Relaxed crystal structures

CdGeN2 (Pna21), relaxed in r2SCAN+rVV10:
{"group": "Pna2_1", "cell": {"a": 5.593, "b": 6.877, "c": 5.412}, "sites": [["Cd", "4a", 0.0781, 0.1238, 0], ["Ge", "4a", 0.0664, 0.6254, 0.0031], ["N", "4a", 0.0477, 0.5929, 0.3435], ["N", "4a", 0.1137, 0.1574, 0.4146]]}

Zn2SnGeP4 (I-4), relaxed in r2SCAN+rVV10:
{"group": "I-4", "cell": {"a": 5.529, "c": 11}, "sites": [["Zn", "2a", 0, 0, 0], ["Zn", "2c", 0, 0.5, 0.25], ["Sn", "2b", 0, 0, 0.5], ["Ge", "2d", 0, 0.5, 0.75], ["P", "8g", 0.2348, 0.2411, 0.8694]]}

Zn2SnGeP4 (I-4), relaxed in r2SCAN:
{"group": "I-4", "cell": {"a": 5.548, "c": 11.036}, "sites": [["Zn", "2a", 0, 0, 0], ["Zn", "2c", 0, 0.5, 0.25], ["Sn", "2b", 0, 0, 0.5], ["Ge", "2d", 0, 0.5, 0.75], ["P", "8g", 0.2349, 0.2417, 0.8694]]}

Ga2GeS (I-42d), relaxed in r2SCAN+rVV10:
{"group": "I-42d", "cell": {"a": 5.559, "c": 11.284}, "sites": [["Ga", "8d", 0.2444, 0.25, 0.125], ["Ge", "4a", 0, 0, 0], ["S", "4b", 0, 0, 0.5]]}

CuGePS (R3m), relaxed in r2SCAN+rVV10:
{"group": "R3m", "cell": {"a": 3.733, "c": 18.405}, "sites": [["Cu", "3a", 0, 0, 0], ["Ge", "3a", 0, 0, 0.4925], ["P", "3a", 0, 0, 0.8797], ["S", "3a", 0, 0, 0.3727]]}

CuGePS (Pca21), relaxed in r2SCAN+rVV10:
{"group": "Pca2_1", "cell": {"a": 6.449, "b": 7.458, "c": 6.161}, "sites": [["Ge", "4a", 0.0754, 0.1276, 0], ["Cu", "4a", 0.0877, 0.6315, 0.027], ["P", "4a", 0.0796, 0.1385, 0.3832], ["S", "4a", 0.0782, 0.6201, 0.3973]]}

Cu2CdGeTe2S2 (C2), relaxed in r2SCAN+rVV10:
{"group": "C2", "cell": {"a": 12.436, "b": 5.804, "c": 5.809, "beta": 116.07}, "sites": [["Cu", "4c", 0.2499, 0, 0.3031], ["Cd", "2a", 0, 0.4795, 0], ["Ge", "2b", 0, 0.0401, 0.5], ["Te", "4c", 0.1424, 0.7795, 0.8725], ["S", "4c", 0.1307, 0.2436, 0.3981]]}

Cu2CdGeTe2S2 (C2), relaxed in HSEsol:
{"group": "C2", "cell": {"a": 12.387, "b": 5.784, "c": 5.789, "beta": 116.08}, "sites": [["Cu", "4c", 0.25, 0, 0.3035], ["Cd", "2a", 0, 0.482, 0], ["Ge", "2b", 0, 0.0393, 0.5], ["Te", "4c", 0.1416, 0.7809, 0.8702], ["S", "4c", 0.128, 0.2431, 0.3958]]}
